Relaxed structures from a DFT study of these cases:
- the reaction Al(CF3COO)2* + CF3COOH(g) → Al(CF3COO)3* + H* (on O) at a top Al atom (originally bonded to 3 O) on bare α-Al2O3(0001)
- the reaction Al(CF3COO)3* + 3 H* (on O) → Al vacancy holding 3 H + Al(CF3COO)3(g) at a top Al atom (originally bonded to 3 O) on bare α-Al2O3(0001)
- the reaction Al* + 3 CF3COOH(g) → Al vacancy holding 3 H + Al(CF3COO)3(g) at a top Al atom (originally bonded to 3 O) on bare α-Al2O3(0001)
- the etch reaction 1/2 Al2O3(s) + 3 CF3COOH(g) → Al(CF3COO)3(g) + 1.5 H2O(g) of bulk Al2O3 (R-3c)
- a top Al atom (originally bonded to 3 O) carrying 2 CF3COO (the surface has 2 H on its O atoms) on bare α-Al2O3(0001)
- a top Al atom (originally bonded to 3 O) carrying 3 CF3COO (the surface has 3 H on its O atoms) on bare α-Al2O3(0001)

They can include metastable forms and reference structures, such as a clean host or a free molecule. Learned potentials proposed many of the starting structures, and made any amorphous part.

A slab (56 Al, 6 C, 9 F, 3 H and 90 O atoms), relaxed in r2SCAN+rVV10 with the first 35 atoms held:
164
Lattice="12.5758 0 0 -6.2879 10.891 0 0 0 27.5" pbc="T T F"
Al 0.001 0 6
Al 8.085 1.556 6
Al 3.594 3.112 6
Al -0.897 4.668 6
Al 7.187 6.224 6
Al 2.696 7.78 6
Al -1.796 9.335 6
O 11.002 0.59 6.137
O 1.299 1.069 6.137
O 3.871 1.453 6.137
O 6.511 2.146 6.137
O 9.383 2.625 6.137
O -0.621 3.009 6.137
O 2.019 3.702 6.137
O 4.892 4.181 6.137
O 7.464 4.565 6.137
O -2.472 5.258 6.137
O 0.401 5.737 6.137
O 2.972 6.121 6.137
O 5.612 6.814 6.137
O -4.091 7.293 6.137
O -1.519 7.677 6.137
O 1.121 8.369 6.137
O 3.994 8.848 6.137
O 6.565 9.233 6.137
O -3.37 9.925 6.137
O -0.498 10.404 6.137
O 2.074 10.789 6.137
Al 5.391 1.038 7.002
Al 0.899 2.594 7.002
Al 8.984 4.149 7.002
Al 4.492 5.705 7.002
Al 0.001 7.261 7.002
Al -4.491 8.817 7.002
Al 3.594 10.373 7.002
Al 2.698 0.507 7.282
Al 10.772 2.076 7.284
Al 6.296 3.631 7.283
Al 1.8 5.195 7.283
Al -2.695 6.746 7.285
Al 5.387 8.297 7.28
Al 0.899 9.856 7.286
O 4.273 0.075 8.283
O 6.792 0.562 8.279
O 9.601 0.938 8.273
O -0.198 1.605 8.295
O 2.306 2.12 8.293
O 5.107 2.486 8.28
O 7.883 3.176 8.28
O 10.414 3.666 8.301
O 0.616 4.037 8.292
O 3.356 4.708 8.308
O 5.881 5.223 8.269
O 8.703 5.595 8.275
O -1.111 6.293 8.272
O 1.398 6.786 8.272
O 4.193 7.148 8.275
O 6.962 7.854 8.272
O -3.092 8.353 8.273
O -0.286 8.717 8.273
O 2.476 9.399 8.273
O 4.984 9.889 8.27
O -4.788 10.294 8.302
Al 7.181 6.23 9.143
Al 8.094 1.551 9.185
Al 3.628 3.086 9.17
Al -0.89 4.706 9.183
Al 2.687 7.785 9.173
Al -1.79 9.34 9.175
Al 6.242 10.855 9.194
Al 0.909 2.578 9.478
Al 5.399 1.026 9.613
Al 8.992 4.154 9.623
Al 4.465 5.725 9.606
Al 0.007 7.281 9.593
Al -4.491 8.821 9.615
Al 3.576 10.374 9.593
O 6.696 2.061 10.437
O 7.435 4.789 10.444
O 8.304 7.177 10.417
O 8.379 0.128 10.464
O 11.176 0.475 10.468
O 3.873 1.687 10.508
O 9.197 2.535 10.488
O -0.521 3.154 10.544
O 4.695 4.072 10.462
O -2.257 5.134 10.473
O 0.216 5.651 10.466
O 2.943 6.331 10.462
O 5.782 6.686 10.457
O -1.506 7.9 10.462
O 1.291 8.28 10.476
O 3.809 8.755 10.453
O 6.574 9.488 10.475
O -3.18 9.835 10.454
O -0.688 10.307 10.466
O 1.157 1.073 10.612
O 2.109 3.51 10.617
Al 6.298 3.616 11.327
Al -2.696 6.788 11.437
Al 2.738 0.431 11.473
Al 10.744 2.038 11.478
Al 1.792 5.236 11.543
Al 5.389 8.297 11.466
Al 0.899 9.917 11.467
Al 7.175 6.228 11.695
Al 2.692 7.811 11.741
Al 8.084 1.679 11.81
Al 3.671 3.157 11.777
Al -0.919 4.743 11.793
Al -1.799 9.364 11.777
Al -6.263 10.854 11.857
Al 0.81 2.645 12.009
O 8.723 5.801 12.545
O 6.795 7.751 12.521
O 4.117 0.036 12.642
O 6.965 0.512 12.56
O -0.392 1.545 12.602
O 7.599 3.221 12.619
O -2.069 3.586 12.574
O 0.607 4.261 12.602
O 3.237 4.67 12.602
H 8.983 4.862 12.578
O -1.299 6.258 12.622
O 4.21 7.383 12.564
O -2.95 8.252 12.562
O -0.279 8.972 12.643
O 2.287 9.333 12.61
O 9.588 1.172 12.66
O 2.415 2.034 12.672
O 5.138 2.694 12.688
O 6.02 5.127 12.726
O 1.571 6.717 12.651
O 5.139 9.785 12.653
O -4.73 10.382 12.695
Al -0.001 7.319 12.835
Al 3.571 10.399 12.837
Al 5.44 1.025 13.141
Al 4.416 5.806 13.136
Al -4.498 8.694 13.17
H -1.897 3.323 13.481
H 2.472 1.738 13.586
Al 6.804 4.002 13.99
O 8.105 7.661 14.796
O 5.836 1.049 14.942
O 7.539 5.474 14.929
O 4.24 5.873 14.963
C 8.335 6.447 14.994
O 7.448 2.611 15.15
F -2.398 4.929 15.191
O 5.383 3.981 15.269
C 6.921 1.51 15.388
F -1.941 7.045 15.368
F 2.409 10.871 15.541
C 4.595 4.877 15.631
C -2.858 6.109 15.613
C 7.741 0.571 16.302
F 0.706 10.505 16.834
F -3.021 6.034 16.947
F 3.141 3.643 16.994
C 3.976 4.693 17.033
F 8.351 1.24 17.274
F 3.296 5.765 17.417
F 4.93 4.439 17.931

A slab (56 Al, 6 C, 9 F, 3 H and 90 O atoms), relaxed in r2SCAN+rVV10 with the first 35 atoms held:
164
Lattice="12.5758 0 0 -6.2879 10.891 0 0 0 27.5" pbc="T T F"
Al 0.001 0 6
Al 8.085 1.556 6
Al 3.594 3.112 6
Al -0.897 4.668 6
Al 7.187 6.224 6
Al 2.696 7.78 6
Al -1.796 9.335 6
O 11.002 0.59 6.137
O 1.299 1.069 6.137
O 3.871 1.453 6.137
O 6.511 2.146 6.137
O 9.383 2.625 6.137
O -0.621 3.009 6.137
O 2.019 3.702 6.137
O 4.892 4.181 6.137
O 7.464 4.565 6.137
O -2.472 5.258 6.137
O 0.401 5.737 6.137
O 2.972 6.121 6.137
O 5.612 6.814 6.137
O -4.091 7.293 6.137
O -1.519 7.677 6.137
O 1.121 8.369 6.137
O 3.994 8.848 6.137
O 6.565 9.233 6.137
O -3.37 9.925 6.137
O -0.498 10.404 6.137
O 2.074 10.789 6.137
Al 5.391 1.038 7.002
Al 0.899 2.594 7.002
Al 8.984 4.149 7.002
Al 4.492 5.705 7.002
Al 0.001 7.261 7.002
Al -4.491 8.817 7.002
Al 3.594 10.373 7.002
Al 2.695 0.518 7.285
Al 10.783 2.075 7.283
Al 6.288 3.63 7.276
Al 1.798 5.188 7.286
Al -2.692 6.741 7.282
Al 5.387 8.302 7.283
Al 0.899 9.852 7.281
O 4.271 0.064 8.284
O 6.788 0.558 8.267
O 9.601 0.932 8.272
O -0.209 1.622 8.284
O 2.3 2.115 8.289
O 5.102 2.488 8.279
O 7.871 3.18 8.274
O 10.39 3.673 8.282
O 0.618 4.047 8.29
O 3.376 4.727 8.284
O 5.891 5.228 8.281
O 8.7 5.604 8.28
O -1.109 6.284 8.28
O 1.4 6.786 8.278
O 4.206 7.155 8.28
O 6.968 7.847 8.282
O -3.092 8.337 8.281
O -0.289 8.707 8.274
O 2.478 9.397 8.276
O 4.999 9.895 8.281
O -4.783 10.271 8.289
Al 8.093 1.548 9.139
Al -0.004 0.005 9.182
Al 3.589 3.105 9.17
Al -0.889 4.673 9.182
Al 7.185 6.233 9.152
Al 2.692 7.782 9.174
Al -1.793 9.331 9.17
Al 5.385 1.01 9.597
Al 0.901 2.601 9.593
Al 9.011 4.148 9.597
Al 4.469 5.729 9.599
Al 0.008 7.258 9.584
Al -4.494 8.819 9.588
Al 3.59 10.367 9.603
O 8.347 0.112 10.446
O 6.704 2.039 10.424
O 4.708 4.076 10.449
O 7.47 4.794 10.447
O -0.679 10.283 10.449
O 11.191 0.482 10.461
O 1.127 0.991 10.505
O 3.907 1.689 10.498
O 9.182 2.521 10.457
O -0.618 3.219 10.481
O 2.203 3.589 10.509
O -2.282 5.145 10.468
O 0.218 5.649 10.497
O 2.959 6.332 10.46
O 5.792 6.683 10.491
O 8.292 7.187 10.477
O -1.51 7.871 10.476
O 1.284 8.261 10.485
O 3.806 8.745 10.453
O 6.578 9.431 10.505
O -3.202 9.807 10.47
Al 6.294 3.627 11.194
Al 10.759 2.056 11.438
Al -2.688 6.722 11.434
Al 2.721 0.523 11.481
Al 1.823 5.195 11.498
Al 5.358 8.305 11.486
Al 0.894 9.873 11.48
Al 8.087 1.534 11.705
Al 7.156 6.21 11.731
Al 2.694 7.802 11.747
Al -1.799 9.328 11.743
Al 12.557 0.004 11.778
Al 3.651 3.131 11.775
Al -0.921 4.667 11.771
H 8.527 3.759 12.535
O 6.935 0.495 12.609
O 9.587 1.132 12.577
O -0.398 1.548 12.631
O 7.713 3.2 12.562
O 10.479 3.548 12.565
O 0.62 4.245 12.632
O 3.269 4.654 12.646
O 8.691 5.742 12.571
O -1.314 6.194 12.637
O 1.587 6.678 12.637
O 4.207 7.362 12.575
O -2.941 8.205 12.607
O -0.283 8.924 12.63
O 2.305 9.336 12.607
O 5.134 9.799 12.637
O -4.772 10.483 12.635
O -2.18 10.853 12.565
O 2.543 2.022 12.66
Al 0.941 2.585 12.74
O 5.3 2.676 12.652
O 6.015 5.026 12.652
Al 0.001 7.259 12.74
O 6.777 7.708 12.659
Al -4.512 8.819 12.766
Al 3.577 10.395 13.027
Al 5.363 0.949 13.148
Al 4.462 5.786 13.149
H 10.486 3.305 13.499
H 8.903 5.95 13.484
Al 6.451 3.636 13.892
O 4.759 1.203 14.882
O 7.267 2.319 14.935
O 5.049 6.162 14.874
F 3.404 10.737 14.942
O 7.014 5.07 15.033
O 9.488 2.7 15.128
O 4.955 3.435 15.108
C 8.49 2.017 15.163
C 6.236 6.028 15.252
C 4.455 2.318 15.366
F 7.948 7.649 15.437
F 1.293 10.673 15.542
C 8.639 0.543 15.673
F 2.163 2.699 15.731
C 6.845 7.185 16.078
F 6.001 8.194 16.225
C 3.288 2.332 16.378
F 9.071 0.506 16.916
F 3.088 1.136 16.918
F 7.229 6.756 17.279
F 3.507 3.214 17.352

A molecule (1 Al, 6 C, 9 F and 6 O atoms), relaxed in r2SCAN+rVV10:
22
pbc="F F F"
Al 0 0.014 -0.002
O 0.503 -0.849 -1.65
C 0.876 -1.815 -0.93
C 1.455 -3.096 -1.547
F 0.561 -4.082 -1.413
F 1.722 -2.929 -2.837
F 2.574 -3.443 -0.912
O 0.745 -1.724 0.323
O -1.853 -0.511 0.025
C -1.852 -0.14 1.23
C -3.107 -0.269 2.106
F -2.932 -1.283 2.962
F -4.184 -0.509 1.369
F -3.296 0.851 2.803
O -0.785 0.322 1.722
O -0.233 1.8 -0.692
C 0.959 2.001 -0.335
C 1.65 3.354 -0.561
F 2.098 3.828 0.603
F 0.815 4.236 -1.095
F 2.689 3.185 -1.384
O 1.596 1.058 0.215
